Relaxed crystal structures

MnSb2 (Pnnm), relaxed in LDA:
{"group": "Pnnm", "cell": {"a": 5.825, "b": 6.491, "c": 3.106}, "sites": [["Mn", "2a", 0, 0, 0], ["Sb", "4g", 0.1941, 0.3554, 0]]}
